Relaxed surfaces of FeCoSi2 (P21/m)

Miller indices refer to the conventional cell with roughly a = 5.3 Å, b = 2.9 Å, c = 5.8 Å, beta = 90.2°. A slab's termination, or an adsorbate's site, needn't be the most stable one. Unless it was free, the lattice is the bulk crystal's, which may come from another functional.

A (011) slab (16 Co, 16 Fe and 32 Si atoms), relaxed in RPBE:
64
Lattice="8.6629 0 0 -1.7042 8.4979 0 0 0 23.4086" pbc="T T F"
Si 0.28 2.044 7.148
Si 3.759 6.293 7.148
Si 5.906 3.578 7.33
Si 0.722 7.827 7.33
Co -0.605 4.03 7.742
Fe 3.698 4.073 7.707
Fe -1.485 8.321 7.707
Co 2.875 8.279 7.742
Co 2.356 1.493 8.007
Fe 6.822 1.566 7.992
Co 5.835 5.742 8.007
Fe 1.639 5.815 7.992
Si 4.547 1.946 8.516
Si 1.565 3.59 8.521
Si -0.637 6.195 8.516
Si 5.045 7.839 8.521
Si 1.415 0.165 9.696
Si 7.927 2.851 9.666
Si 4.895 4.414 9.696
Si 2.743 7.1 9.666
Fe 7.85 0.62 10.24
Fe 2.666 4.869 10.24
Co 3.59 0.652 10.306
Co 7.069 4.901 10.306
Co 1.402 2.369 10.541
Fe 5.784 2.396 10.541
Fe 0.601 6.645 10.541
Co 4.882 6.618 10.541
Si 5.745 0.19 11.194
Si 3.584 2.827 11.184
Si 0.561 4.439 11.194
Si 7.063 7.076 11.184
Si 0.445 0.967 12.224
Si 6.947 3.604 12.215
Si 3.924 5.216 12.224
Si 1.763 7.853 12.215
Co 2.627 1.426 12.867
Fe 6.908 1.398 12.867
Fe 1.724 5.647 12.867
Co 6.106 5.675 12.867
Co 0.439 3.143 13.102
Co 3.918 7.392 13.102
Fe 4.842 3.175 13.169
Fe -0.341 7.424 13.169
Si 4.765 0.944 13.743
Si 2.614 3.629 13.712
Si -0.418 5.193 13.743
Si 6.093 7.878 13.712
Si 2.464 0.204 14.887
Si 8.145 1.848 14.892
Si 5.943 4.453 14.887
Si 2.961 6.097 14.892
Fe 5.869 2.229 15.417
Co 1.673 2.302 15.401
Fe 0.686 6.478 15.417
Co 5.153 6.551 15.401
Co -0.55 4.013 15.667
Fe 3.81 3.971 15.701
Fe -1.374 8.22 15.701
Co 2.929 8.262 15.667
Si 6.786 0.216 16.078
Si 1.603 4.465 16.078
Si 3.749 1.751 16.261
Si 7.228 6 16.261

A (011) slab with H added as an adsorbate (16 Co, 16 Fe, 1 H and 32 Si atoms, net moment 0.1 μB), relaxed in RPBE with the first 32 atoms held:
65
Lattice="8.6629 0 0 -1.7042 8.4979 0 0 0 23.4086" pbc="T T F"
Si 0.28 2.044 5.898
Si 3.759 6.293 5.898
Si 5.906 3.578 6.08
Si 0.722 7.827 6.08
Co -0.605 4.03 6.492
Fe 3.698 4.073 6.457
Fe -1.485 8.321 6.457
Co 2.875 8.279 6.492
Fe 6.822 1.566 6.742
Fe 1.639 5.815 6.742
Co 2.356 1.493 6.757
Co 5.835 5.742 6.757
Si 4.547 1.946 7.266
Si 1.565 3.59 7.271
Si -0.637 6.195 7.266
Si 5.045 7.839 7.271
Si 1.415 0.165 8.446
Si 7.927 2.851 8.416
Si 4.895 4.414 8.446
Si 2.743 7.1 8.416
Fe 7.85 0.62 8.99
Fe 2.666 4.869 8.99
Co 3.59 0.652 9.056
Co 7.069 4.901 9.056
Co 1.402 2.369 9.291
Fe 5.784 2.396 9.291
Fe 0.601 6.645 9.291
Co 4.882 6.618 9.291
Si 5.745 0.19 9.944
Si 3.584 2.827 9.934
Si 0.561 4.439 9.944
Si 7.063 7.076 9.934
Si 0.445 0.967 10.97
Si 6.95 3.61 10.967
Si 3.922 5.213 10.983
Si 1.768 7.84 10.963
Co 2.629 1.419 11.603
Fe 6.904 1.401 11.591
Fe 1.725 5.635 11.632
Co 6.106 5.682 11.618
Co 0.452 3.146 11.86
Fe 4.847 3.173 11.922
Fe -0.341 7.43 11.908
Co 3.929 7.389 11.857
Si 4.771 0.939 12.479
Si 2.626 3.598 12.498
Si -0.423 5.203 12.492
Si 6.108 7.892 12.493
Si 2.483 0.194 13.603
Si 8.106 1.866 13.59
Si 5.931 4.48 13.654
Si 2.971 6.097 13.656
Fe 5.868 2.241 14.13
Co 1.611 2.232 14.249
Fe 0.7 6.474 14.174
Co 5.154 6.585 14.169
Co -0.568 4.034 14.415
Fe 3.813 3.981 14.445
Co 2.937 8.279 14.414
Fe -1.348 8.293 14.474
Si 1.6 4.437 14.813
Si 6.8 0.244 14.86
Si 3.766 1.78 14.995
Si 7.232 6.059 14.986
H 1.006 1.143 15.341

A (011) slab with H added as an adsorbate (16 Co, 16 Fe, 1 H and 32 Si atoms, net moment 2.8 μB), relaxed in RPBE with the first 32 atoms held:
65
Lattice="8.6629 0 0 -1.7042 8.4979 0 0 0 23.4086" pbc="T T F"
Si 0.28 2.044 5.898
Si 3.759 6.293 5.898
Si 5.906 3.578 6.08
Si 0.722 7.827 6.08
Co -0.605 4.03 6.492
Fe 3.698 4.073 6.457
Fe -1.485 8.321 6.457
Co 2.875 8.279 6.492
Fe 6.822 1.566 6.742
Fe 1.639 5.815 6.742
Co 2.356 1.493 6.757
Co 5.835 5.742 6.757
Si 4.547 1.946 7.266
Si 1.565 3.59 7.271
Si -0.637 6.195 7.266
Si 5.045 7.839 7.271
Si 1.415 0.165 8.446
Si 7.927 2.851 8.416
Si 4.895 4.414 8.446
Si 2.743 7.1 8.416
Fe 7.85 0.62 8.99
Fe 2.666 4.869 8.99
Co 3.59 0.652 9.056
Co 7.069 4.901 9.056
Co 1.402 2.369 9.291
Fe 5.784 2.396 9.291
Fe 0.601 6.645 9.291
Co 4.882 6.618 9.291
Si 5.745 0.19 9.944
Si 3.584 2.827 9.934
Si 0.561 4.439 9.944
Si 7.063 7.076 9.934
Si 0.452 0.961 10.978
Si 6.949 3.603 10.96
Si 3.929 5.214 10.977
Si 1.768 7.849 10.968
Co 2.637 1.421 11.625
Fe 6.909 1.4 11.592
Fe 1.726 5.639 11.608
Co 6.112 5.67 11.606
Co 0.447 3.139 11.849
Co 3.932 7.389 11.834
Fe 4.847 3.162 11.918
Fe -0.333 7.427 11.915
Si 4.782 0.927 12.498
Si 2.619 3.629 12.462
Si -0.419 5.191 12.481
Si 6.111 7.881 12.49
Si 8.164 1.82 13.611
Si 5.955 4.429 13.639
Si 2.946 6.107 13.622
Si 2.45 0.201 13.657
Fe 0.686 6.47 14.147
Co 5.127 6.509 14.089
Fe 5.914 2.198 14.164
Co 1.691 2.309 14.155
Co -0.551 4.01 14.405
Co 2.969 8.266 14.443
Fe 3.819 3.985 14.457
Fe -1.376 8.226 14.46
Si 1.601 4.47 14.825
Si 6.856 0.167 14.887
Si 3.779 1.758 14.976
Si 7.204 6.034 14.979
H 8.376 0.195 15.869

A (011) slab with Cl added as an adsorbate (1 Cl, 16 Co, 16 Fe and 32 Si atoms, net moment 0.3 μB), relaxed in RPBE with the first 32 atoms held:
65
Lattice="8.6629 0 0 -1.7042 8.4979 0 0 0 23.4086" pbc="T T F"
Si 0.28 2.044 5.898
Si 3.759 6.293 5.898
Si 5.906 3.578 6.08
Si 0.722 7.827 6.08
Co -0.605 4.03 6.492
Fe 3.698 4.073 6.457
Fe -1.485 8.321 6.457
Co 2.875 8.279 6.492
Fe 6.822 1.566 6.742
Fe 1.639 5.815 6.742
Co 2.356 1.493 6.757
Co 5.835 5.742 6.757
Si 4.547 1.946 7.266
Si 1.565 3.59 7.271
Si -0.637 6.195 7.266
Si 5.045 7.839 7.271
Si 1.415 0.165 8.446
Si 7.927 2.851 8.416
Si 4.895 4.414 8.446
Si 2.743 7.1 8.416
Fe 7.85 0.62 8.99
Fe 2.666 4.869 8.99
Co 3.59 0.652 9.056
Co 7.069 4.901 9.056
Co 1.402 2.369 9.291
Fe 5.784 2.396 9.291
Fe 0.601 6.645 9.291
Co 4.882 6.618 9.291
Si 5.745 0.19 9.944
Si 3.584 2.827 9.934
Si 0.561 4.439 9.944
Si 7.063 7.076 9.934
Si 0.442 0.968 10.979
Si 6.942 3.604 10.964
Si 3.922 5.221 10.974
Si 1.758 7.855 10.961
Co 2.626 1.427 11.621
Fe 6.903 1.399 11.619
Fe 1.721 5.651 11.613
Co 6.105 5.681 11.616
Co 0.433 3.142 11.848
Co 3.918 7.392 11.846
Fe 4.836 3.178 11.925
Fe -0.34 7.429 11.938
Si 4.753 0.944 12.488
Si 2.601 3.631 12.451
Si -0.421 5.191 12.486
Si 6.088 7.886 12.472
Si 8.136 1.858 13.64
Si 5.952 4.459 13.632
Si 2.971 6.083 13.633
Si 2.49 0.242 13.685
Co 1.675 2.321 14.137
Fe 0.696 6.488 14.148
Fe 5.826 2.227 14.18
Co 5.155 6.555 14.152
Fe 3.817 3.913 14.425
Co -0.545 4.022 14.416
Co 2.943 8.255 14.383
Fe -1.373 8.237 14.457
Si 6.781 0.225 14.848
Si 1.614 4.466 14.844
Si 7.238 6.013 14.996
Si 3.724 1.711 15.259
Cl 3.515 1.469 17.351
